Tetragonal V4CoAg from first principles

V4CoAg was modelled from Ti4CoAg (P4/mmm; itself a constructed crystal) by replacing Ti by V.

Structure relaxed by r2SCAN in a DFT program. Relaxed separately: the hybrid HSE06, PBEsol and the machine-learned potential SevenNet-l3i5.

Computing times, on virtual CPUs of a shared AMD EPYC server
Method | k-points | One run
r2SCAN | 14×14×4 | 47 s on 1 CPU
PBEsol | 14×14×4 | 33 s on 1 CPU
r2SCAN+rVV10 | 14×14×4 | 33 s on 1 CPU
HSE06 | 11×11×3 | 24 s on 4 CPUs
SevenNet-l3i5 | n/a | under 1 s on 1 CPU
PBEsol+DMFT (w2dynamics) | 16×16×4 | not given
One run is the wall time to compute the 6-atom cell from scratch, at fixed geometry with those k-points, plus any analysis of its bands, orbitals and charges, which differs between methods. DMFT's k-points and times are for primitive cells, which can have fewer atoms, and one run covers its bands and all the iterations of its loop.

The cell's proportions changed by 28% as it relaxed. A machine-learned potential finds that this structure, once disturbed, distorts and gains at least 25 meV per atom. The properties listed below are for a state with no moment on Co. HSE06 tends to make a metal's bands too wide and its moments too large, so a GGA is often nearer to measurement. The density of states is a broadened average over interpolated bands, and can be 20% or more from the value at the Fermi level itself.

data_V4CoAg
_symmetry_space_group_name_H-M 'P4/mmm'
_symmetry_Int_Tables_number 123
_cell_length_a 2.577
_cell_length_b 2.577
_cell_length_c 12.052
_cell_angle_alpha 90
_cell_angle_beta 90
_cell_angle_gamma 90
loop_
_atom_site_label
_atom_site_fract_x
_atom_site_fract_y
_atom_site_fract_z
V1 0 0 0.3114
V2 0.5 0.5 0.1415
Co1 0 0 0
Ag1 0.5 0.5 0.5

At 0 K, r2SCAN finds no imaginary vibration at the zone centre, though PBEsol finds it unstable against strain. In r2SCAN it is unstable against its elements.

Property | Method and value
Formation energy (eV/atom) | r2SCAN gives 0.124, HSE06 gives 0.211, PBEsol gives 0.068, SevenNet-l3i5 gives 0.116
Volume per atom (Å³) | r2SCAN gives 13.34, HSE06 gives 13.20, PBEsol gives 13.07, SevenNet-l3i5 gives 13.53
Density of states at E_F (states/eV per atom) | r2SCAN gives 1.07, HSE06 gives 0.80, PBEsol gives 1.11
Highest phonon at Γ (cm⁻¹) | r2SCAN gives 311, HSE06 gives 321, PBEsol gives 308, SevenNet-l3i5 gives 255

It has no band gap in r2SCAN, and the states at the Fermi level are mainly V d. It has none in HSE06 either. Dynamical mean-field theory (PBEsol+DMFT in w2dynamics; U = 7.3 eV and J = 0.88 eV on Co d; U = 4.9 eV and J = 0.64 eV on V d) describes the paramagnet at 600 K. Such results depend on U and J. The paramagnet is a Fermi liquid. It has a mass enhancement of 1.4 and no large unscreened d moment.